Relaxed structures from a DFT study of MoO(OH)Br2 adsorbed on Mo/N-terminated β-Mo2N(001)

They can include metastable forms and reference structures, such as a clean host or a free molecule. Learned potentials proposed many of the starting structures, and made any amorphous part.

A slab (Br2HMo73N36O2), relaxed in rev-vdW-DF2 with the first 72 atoms held:
114
Lattice="12.0037 0 0 -3.0009 9.0027 0 0 0 25" pbc="T T F"
Mo 1.511 1.5 6
Mo 7.512 1.5 6
Mo -1.49 4.501 6
Mo 4.511 4.501 6
Mo 1.51 7.502 6
Mo 7.512 7.502 6
N 0.01 0 6.094
N 6.012 0 6.094
N 3.011 3.001 6.094
N 9.013 3.001 6.094
N 0.01 6.002 6.094
N 6.012 6.002 6.094
Mo 4.511 1.5 6.188
Mo 10.513 1.5 6.188
Mo 1.511 4.501 6.188
Mo 7.512 4.501 6.188
Mo -1.49 7.502 6.188
Mo 4.511 7.502 6.188
Mo 3.011 0 7.997
Mo 9.013 0 7.997
Mo 0.01 3.001 7.997
Mo 6.012 3.001 7.997
Mo 3.011 6.002 7.997
Mo 9.013 6.002 7.997
N 1.511 1.5 8.091
N 7.512 1.5 8.091
N -1.49 4.501 8.091
N 4.511 4.501 8.091
N 1.51 7.502 8.091
N 7.512 7.502 8.091
Mo 0.01 0 8.185
Mo 6.012 0 8.185
Mo 3.011 3.001 8.185
Mo 9.013 3.001 8.185
Mo 0.01 6.002 8.185
Mo 6.012 6.002 8.185
Mo 4.511 1.5 9.993
Mo 10.513 1.5 9.993
Mo 1.511 4.501 9.993
Mo 7.512 4.501 9.993
Mo -1.49 7.502 9.993
Mo 4.511 7.502 9.993
N 3.011 0 10.088
N 9.013 0 10.088
N 0.01 3.001 10.088
N 6.012 3.001 10.088
N 3.011 6.002 10.088
N 9.013 6.002 10.088
Mo 1.511 1.5 10.182
Mo 7.512 1.5 10.182
Mo -1.49 4.501 10.182
Mo 4.511 4.501 10.182
Mo 1.51 7.502 10.182
Mo 7.512 7.502 10.182
Mo 0.01 0 11.99
Mo 6.012 0 11.99
Mo 3.011 3.001 11.99
Mo 9.013 3.001 11.99
Mo 0.01 6.002 11.99
Mo 6.012 6.002 11.99
N 4.511 1.5 12.084
N 10.513 1.5 12.084
N 1.511 4.501 12.084
N 7.512 4.501 12.084
N -1.49 7.502 12.084
N 4.511 7.502 12.084
Mo 3.011 0 12.178
Mo 9.013 0 12.178
Mo 0.01 3.001 12.178
Mo 6.012 3.001 12.178
Mo 3.011 6.002 12.178
Mo 9.013 6.002 12.178
N 9.015 2.997 14.032
N 6.003 6.011 14.049
N 5.999 0.013 14.052
N 3.012 3.005 14.054
Mo 4.525 4.515 14.148
Mo 10.496 4.492 14.122
N 0.011 6.001 14.05
Mo 7.502 7.479 14.143
N -2.978 8.991 14.05
Mo 1.519 1.497 14.157
Mo 7.527 1.526 14.154
Mo -1.457 7.53 14.246
Mo 1.504 7.5 14.161
Mo 4.48 1.482 14.254
Mo 10.509 1.48 14.255
Mo 1.517 4.512 14.261
Mo 7.517 4.491 14.251
Mo 4.507 7.525 14.255
Mo 0.016 0.037 16.039
Mo 3.016 0.009 15.969
Mo 9.009 0.011 15.971
Mo 0.019 3.008 15.965
Mo 2.953 2.985 16.048
Mo 0.044 6.019 16.047
Mo 3.003 6 15.981
Mo 3.001 8.971 16.04
Mo 6.028 3.049 16.074
Mo 6.074 5.971 16.126
Mo 8.998 5.977 16.068
Mo 8.949 3.033 16.163
N -1.433 4.484 16.214
N 4.443 4.509 16.249
N 7.512 7.569 16.241
N 7.489 1.448 16.277
N 1.511 1.486 16.36
N 1.501 7.515 16.356
Mo 7.587 4.465 18.07
O 6.055 3.111 18.179
O 8.837 3.135 18.164
H 5.235 3.514 18.529
Br 5.723 6.236 18.745
Br 9.325 6.283 18.656

A slab (Br2HMo73N36O2), relaxed in rev-vdW-DF2 with the first 72 atoms held:
114
Lattice="12.0037 0 0 -3.0009 9.0027 0 0 0 25" pbc="T T F"
Mo 1.511 1.5 6
Mo 7.512 1.5 6
Mo -1.49 4.501 6
Mo 4.511 4.501 6
Mo 1.51 7.502 6
Mo 7.512 7.502 6
N 0.01 0 6.094
N 6.012 0 6.094
N 3.011 3.001 6.094
N 9.013 3.001 6.094
N 0.01 6.002 6.094
N 6.012 6.002 6.094
Mo 4.511 1.5 6.188
Mo 10.513 1.5 6.188
Mo 1.511 4.501 6.188
Mo 7.512 4.501 6.188
Mo -1.49 7.502 6.188
Mo 4.511 7.502 6.188
Mo 3.011 0 7.997
Mo 9.013 0 7.997
Mo 0.01 3.001 7.997
Mo 6.012 3.001 7.997
Mo 3.011 6.002 7.997
Mo 9.013 6.002 7.997
N 1.511 1.5 8.091
N 7.512 1.5 8.091
N -1.49 4.501 8.091
N 4.511 4.501 8.091
N 1.51 7.502 8.091
N 7.512 7.502 8.091
Mo 0.01 0 8.185
Mo 6.012 0 8.185
Mo 3.011 3.001 8.185
Mo 9.013 3.001 8.185
Mo 0.01 6.002 8.185
Mo 6.012 6.002 8.185
Mo 4.511 1.5 9.993
Mo 10.513 1.5 9.993
Mo 1.511 4.501 9.993
Mo 7.512 4.501 9.993
Mo -1.49 7.502 9.993
Mo 4.511 7.502 9.993
N 3.011 0 10.088
N 9.013 0 10.088
N 0.01 3.001 10.088
N 6.012 3.001 10.088
N 3.011 6.002 10.088
N 9.013 6.002 10.088
Mo 1.511 1.5 10.182
Mo 7.512 1.5 10.182
Mo -1.49 4.501 10.182
Mo 4.511 4.501 10.182
Mo 1.51 7.502 10.182
Mo 7.512 7.502 10.182
Mo 0.01 0 11.99
Mo 6.012 0 11.99
Mo 3.011 3.001 11.99
Mo 9.013 3.001 11.99
Mo 0.01 6.002 11.99
Mo 6.012 6.002 11.99
N 4.511 1.5 12.084
N 10.513 1.5 12.084
N 1.511 4.501 12.084
N 7.512 4.501 12.084
N -1.49 7.502 12.084
N 4.511 7.502 12.084
Mo 3.011 0 12.178
Mo 9.013 0 12.178
Mo 0.01 3.001 12.178
Mo 6.012 3.001 12.178
Mo 3.011 6.002 12.178
Mo 9.013 6.002 12.178
N 9.005 3.005 14.042
N 5.998 6.013 14.046
N -2.985 8.997 14.037
N 6.011 -0.001 14.051
Mo 1.491 1.486 14.14
Mo 7.527 1.516 14.126
N 3.014 2.998 14.052
N 0.022 5.984 14.052
Mo 7.522 7.524 14.125
Mo 4.505 4.506 14.158
Mo 10.504 4.464 14.162
Mo 1.518 7.5 14.16
Mo 4.476 7.476 14.246
Mo 4.513 1.5 14.258
Mo 10.526 1.51 14.258
Mo 1.54 4.524 14.254
Mo 7.511 4.52 14.258
Mo -1.487 7.488 14.253
Mo 3.021 0.005 15.97
Mo 3.055 3.012 16.045
Mo 6 3.001 15.971
Mo 0.002 6.045 16.04
Mo 3.006 6.004 15.967
Mo 6.007 5.965 16.037
Mo 9.007 6.008 15.96
Mo 2.973 8.992 16.046
Mo 9.021 0.024 16.055
Mo 0.007 2.987 16.061
Mo 11.947 0.069 16.169
N 1.574 1.495 16.241
N 7.448 1.529 16.218
Mo 9.1 2.958 16.156
N 7.507 7.454 16.228
N -1.486 4.559 16.274
N 4.5 4.52 16.355
N 1.512 7.494 16.359
Mo 10.527 1.368 18.058
O 11.873 0.139 18.194
O 9.1 2.901 18.255
Br 0.221 3.239 18.69
H 9.287 3.723 18.741
Br 5.651 8.727 18.655
